Relaxed surfaces of Co3Ni13 (Im-3m)

Miller indices refer to the conventional cell with roughly a = 6.9 Å. A slab's termination, or an adsorbate's site, needn't be the most stable one. Unless it was free, the lattice is the bulk crystal's, which may come from another functional.

A (111) slab (18 Co and 78 Ni atoms, net moment 92.5 μB), relaxed in r2SCAN+rVV10:
96
Lattice="9.8169 0 0 4.9084 8.5017 0 0 0 24.0455" pbc="T T F"
Ni 0 0 7.025
Ni 3.691 2.131 7.047
Ni 6.126 2.131 7.047
Ni 8.593 2.128 7.048
Ni 11.041 2.128 7.048
Ni 4.908 4.24 7.047
Ni 9.817 4.249 7.032
Co 7.365 4.252 7.034
Co 12.269 4.252 7.034
Ni 6.139 6.378 7.048
Ni 8.588 6.377 7.032
Ni 11.046 6.377 7.032
Ni 13.495 6.378 7.048
Ni 7.363 8.498 7.048
Co 9.817 8.499 7.034
Ni 12.271 8.498 7.048
Ni 1.228 0.709 9.03
Ni 3.675 0.707 9.023
Ni 6.142 0.707 9.023
Ni 8.589 0.709 9.03
Ni 2.449 2.829 9.023
Ni 4.908 2.834 9.009
Ni 7.368 2.829 9.023
Co 9.817 2.833 8.988
Ni 3.683 4.966 9.023
Ni 6.134 4.966 9.023
Ni 8.592 4.961 9.012
Ni 11.042 4.961 9.012
Ni 4.908 7.084 9.03
Co 7.362 7.085 8.988
Ni 9.817 7.082 9.012
Co 12.271 7.085 8.988
Co 2.454 1.417 11.027
Ni 4.908 1.416 11.016
Co 7.363 1.417 11.027
Ni 9.817 1.421 11.023
Ni 3.68 3.543 11.016
Ni 6.136 3.543 11.016
Ni 8.59 3.54 11.016
Ni 11.044 3.54 11.016
Co 4.908 5.668 11.027
Ni 7.361 5.669 11.016
Ni 9.817 5.668 11.016
Ni 12.273 5.669 11.016
Ni 6.139 7.791 11.023
Ni 8.587 7.794 11.016
Ni 11.046 7.794 11.016
Ni 13.494 7.791 11.023
Ni 0 0 13.029
Co 4.908 0 13.018
Ni 3.68 2.125 13.029
Ni 6.136 2.125 13.029
Ni 8.59 2.128 13.029
Ni 11.044 2.128 13.029
Ni 9.817 4.246 13.022
Co 2.454 4.251 13.018
Ni 4.908 4.252 13.029
Co 7.363 4.251 13.018
Ni 6.138 6.375 13.029
Ni 8.586 6.379 13.022
Ni 11.048 6.379 13.022
Ni 13.496 6.375 13.029
Ni 7.365 8.5 13.029
Ni 12.269 8.5 13.029
Ni 1.225 0.707 15.034
Ni 3.683 0.702 15.023
Ni 6.134 0.702 15.023
Ni 8.592 0.707 15.034
Ni 2.449 2.839 15.023
Ni 4.908 2.834 15.037
Ni 7.368 2.839 15.023
Ni 3.675 4.961 15.023
Ni 6.142 4.961 15.023
Ni 8.589 4.959 15.016
Ni 11.045 4.959 15.016
Ni 4.908 7.087 15.034
Ni 9.817 7.086 15.016
Co 9.817 2.834 15.057
Co 7.363 7.085 15.057
Co 12.271 7.085 15.057
Co 2.452 1.416 17.012
Ni 4.908 1.428 16.999
Co 7.365 1.416 17.012
Ni 9.817 1.419 17.013
Ni 3.691 3.537 16.999
Ni 6.126 3.537 16.999
Ni 8.593 3.54 16.998
Ni 11.041 3.54 16.998
Co 4.908 5.67 17.012
Ni 7.362 5.671 16.998
Ni 9.817 5.668 17.02
Ni 12.272 5.671 16.998
Ni 6.137 7.792 17.013
Ni 8.587 7.792 16.998
Ni 11.047 7.792 16.998
Ni 13.497 7.792 17.013

A (110) slab (9 Co and 39 Ni atoms, net moment 46.1 μB), relaxed in r2SCAN+rVV10 with the first 16 atoms held:
48
Lattice="6.0116 0 0 -2.0039 5.6678 0 0 0 27.5163" pbc="T T F"
Ni 0 0 11.918
Ni 4.005 1.419 11.918
Co 2.004 2.834 11.918
Ni 0.003 4.249 11.918
Ni 2.007 0.71 13.147
Ni 0 2.129 13.147
Ni 4.008 3.539 13.147
Ni 2.001 4.958 13.147
Ni 0 0 14.376
Co 4.008 1.417 14.373
Ni 2.004 2.834 14.369
Co 0 4.251 14.373
Ni 2.004 0.705 15.598
Ni -0.003 2.124 15.598
Ni 4.011 3.543 15.598
Ni 2.004 4.963 15.598
Co 0 0 7.121
Ni 4.014 1.412 7.106
Ni 2.004 2.834 7.06
Ni -0.006 4.255 7.106
Ni 1.999 0.711 8.219
Ni 0.004 2.122 8.219
Ni 4.004 3.546 8.219
Ni 2.008 4.957 8.219
Co 4.004 1.42 9.448
Co 0.004 4.248 9.448
Ni 0 0 9.473
Ni 2.004 2.834 9.459
Ni 2.009 0.71 10.699
Ni -0.001 2.131 10.699
Ni 4.008 3.537 10.699
Ni 1.999 4.958 10.699
Co 0 0 16.811
Ni 4.004 1.42 16.823
Ni 2.004 2.834 16.818
Ni 0.004 4.248 16.823
Ni 2.003 0.702 18.04
Ni -0.006 2.123 18.04
Ni 4.014 3.545 18.04
Ni 2.005 4.966 18.04
Ni 0 0 19.279
Co 4.017 1.411 19.348
Ni 2.004 2.834 19.274
Co -0.009 4.257 19.348
Ni 2.019 0.708 20.406
Ni -0.005 2.139 20.406
Ni 4.013 3.529 20.406
Ni 1.989 4.96 20.406

A (211) slab (12 Co and 52 Ni atoms, net moment 62.2 μB), relaxed in r2SCAN+rVV10 with the first 24 atoms held:
64
Lattice="6.0116 0 0 0 9.8169 0 0 0 24.6504" pbc="T T F"
Ni 0 3.679 10.549
Ni 0 6.137 10.549
Ni 0.003 1.229 10.553
Ni 0.003 8.588 10.553
Ni 2.001 0 11.263
Co 2.004 2.454 11.261
Ni 2.007 4.908 11.259
Co 2.004 7.363 11.261
Ni 4.008 1.229 11.973
Ni 4.005 3.679 11.968
Ni 4.005 6.137 11.968
Ni 4.008 8.588 11.973
Co 0 0 12.678
Ni 0 2.45 12.678
Ni 0 4.908 12.678
Ni 0 7.366 12.678
Ni 2.004 1.229 13.383
Ni 2.007 3.679 13.387
Ni 2.007 6.137 13.387
Ni 2.004 8.588 13.383
Ni 4.011 0 14.093
Co 4.008 2.454 14.095
Ni 4.005 4.908 14.097
Co 4.008 7.363 14.095
Co 1.965 0 7.113
Ni 2.043 2.458 7.121
Ni 2.019 4.908 7.097
Ni 2.043 7.359 7.121
Ni 3.999 1.214 7.753
Ni 4.006 3.683 7.75
Ni 4.006 6.134 7.75
Ni 3.999 8.602 7.753
Co 6.005 2.451 8.31
Co 6.005 7.366 8.31
Ni 5.982 0 8.403
Ni 6.001 4.908 8.401
Ni 1.983 1.237 9.16
Ni 1.991 3.686 9.16
Ni 1.991 6.13 9.16
Ni 1.983 8.58 9.16
Ni 4.013 0 9.844
Co 4.028 4.908 9.831
Ni 4.018 2.463 9.859
Ni 4.018 7.354 9.859
Ni 5.998 1.221 14.78
Ni 5.999 3.683 14.791
Ni 5.999 6.134 14.791
Ni 5.998 8.596 14.78
Ni 2.019 0 15.516
Ni 2.025 2.459 15.491
Co 2.009 4.908 15.526
Ni 2.025 7.358 15.491
Ni 4.029 1.234 16.239
Ni 4.015 3.678 16.243
Ni 4.015 6.139 16.243
Ni 4.029 8.583 16.239
Ni 0.012 0 16.889
Co 6.009 2.458 16.867
Ni 6.001 4.908 16.905
Co 6.009 7.359 16.867
Ni 1.952 1.226 17.527
Ni 1.934 3.679 17.527
Ni 1.934 6.138 17.527
Ni 1.952 8.591 17.527

A (100) slab (9 Co and 39 Ni atoms, net moment 46.5 μB), relaxed in r2SCAN+rVV10 with the first 16 atoms held:
48
Lattice="6.9416 0 0 0 6.9416 0 0 0 22.6997" pbc="T T F"
Co 0 0 10.481
Co 3.471 0 10.481
Ni 1.733 1.733 10.481
Ni 5.209 1.733 10.481
Co 0 3.471 10.481
Ni 3.471 3.471 10.481
Ni 1.733 5.209 10.481
Ni 5.209 5.209 10.481
Ni 1.738 0 12.214
Ni 5.204 0 12.214
Ni 0 1.738 12.214
Ni 3.471 1.733 12.219
Ni 1.733 3.471 12.219
Ni 5.209 3.471 12.219
Ni 0 5.204 12.214
Ni 3.471 5.209 12.219
Ni 0 0 7.041
Co 3.471 0 6.991
Co 0 3.471 6.991
Co 3.471 3.471 6.982
Ni 1.734 1.734 7.058
Ni 5.208 1.734 7.058
Ni 1.734 5.208 7.058
Ni 5.208 5.208 7.058
Ni 1.738 0 8.731
Ni 5.204 0 8.731
Ni 0 1.738 8.731
Ni 3.471 1.731 8.725
Ni 1.731 3.471 8.725
Ni 5.211 3.471 8.725
Ni 0 5.204 8.731
Ni 3.471 5.211 8.725
Ni 0 0 13.973
Co 3.471 0 13.988
Ni 1.738 1.738 13.955
Ni 5.204 1.738 13.955
Co 0 3.471 13.988
Co 3.471 3.471 14.028
Ni 1.738 5.204 13.955
Ni 5.204 5.204 13.955
Ni 1.736 0 15.623
Ni 5.206 0 15.623
Ni 0 1.736 15.623
Ni 3.471 1.722 15.633
Ni 1.722 3.471 15.633
Ni 5.219 3.471 15.633
Ni 0 5.206 15.623
Ni 3.471 5.219 15.633
